Relaxed point defects in RuB2 (Pmmn)

Each is one defect in a periodic cell, named by the atoms that it adds and removes. Nearby atoms may have rearranged, and its site needn't be the most stable one. Unless it was free, the lattice is the bulk crystal's, which may come from another functional.

Al in place of one Ru atom (AlB48Ru23), relaxed in r2SCAN:
72
Lattice="0 -9.2842 0 0 4.6421 8.0781 -8.6035 -4.6421 0" pbc="T T T"
Al -7.887 -12.766 0.483
Ru -7.887 -8.124 0.614
Ru -5.037 -8.124 0.61
Ru -2.146 -8.124 0.631
Ru -5.023 -3.482 0.631
Ru -2.133 -3.482 0.61
B -6.48 -11.341 1.503
B -6.448 -9.537 1.461
B -3.581 -9.534 1.47
B -6.448 -6.71 1.461
B -3.581 -6.713 1.47
B -0.69 -6.699 1.503
B -6.48 -4.906 1.503
B -3.589 -4.892 1.47
B -0.721 -4.895 1.461
B -3.589 -2.071 1.47
B -0.721 -2.068 1.461
B -0.69 -0.264 1.503
B -7.887 -11.86 2.5
B -7.887 -4.388 2.5
B -7.887 -9.037 2.566
B -5.014 -9.033 2.576
B -7.887 -7.211 2.566
B -5.014 -7.214 2.576
B -2.149 -7.215 2.579
B -5.021 -4.39 2.579
B -2.155 -4.391 2.576
B -5.021 -2.573 2.579
B -2.155 -2.572 2.576
B -2.149 0.252 2.579
Ru -6.451 -10.414 3.432
Ru -6.451 -5.833 3.432
Ru -3.585 -5.803 3.428
Ru -0.718 -5.772 3.432
Ru -3.585 -1.161 3.428
Ru -0.718 -1.191 3.432
Ru -7.887 -8.124 4.612
Ru -7.887 -3.482 4.649
Ru -5.02 -8.124 4.66
Ru -5.015 -3.482 4.67
Ru -2.15 -3.482 4.66
Ru -2.154 1.161 4.67
B -6.466 -9.53 5.515
B -6.466 -6.718 5.515
B -3.59 -6.712 5.508
B -6.465 -4.901 5.495
B -3.58 -4.893 5.508
B -0.704 -4.888 5.515
B -6.465 -2.062 5.495
B -3.58 -2.07 5.508
B -0.704 -2.076 5.515
B -3.59 -0.251 5.508
B -0.704 -0.259 5.495
B -0.704 2.58 5.495
B -7.887 -8.996 6.594
B -7.887 -7.251 6.594
B -5.026 -7.212 6.623
B -7.887 -4.392 6.599
B -5.02 -4.396 6.612
B -2.143 -4.394 6.623
B -7.887 -2.571 6.599
B -5.02 -2.567 6.612
B -2.143 -2.57 6.623
B -5.026 0.249 6.623
B -2.15 0.246 6.612
B -2.15 2.075 6.612
Ru -6.451 -5.802 7.477
Ru -3.585 -5.803 7.465
Ru -6.451 -1.161 7.477
Ru -3.585 -1.161 7.465
Ru -0.719 -1.16 7.477
Ru -0.719 3.481 7.477
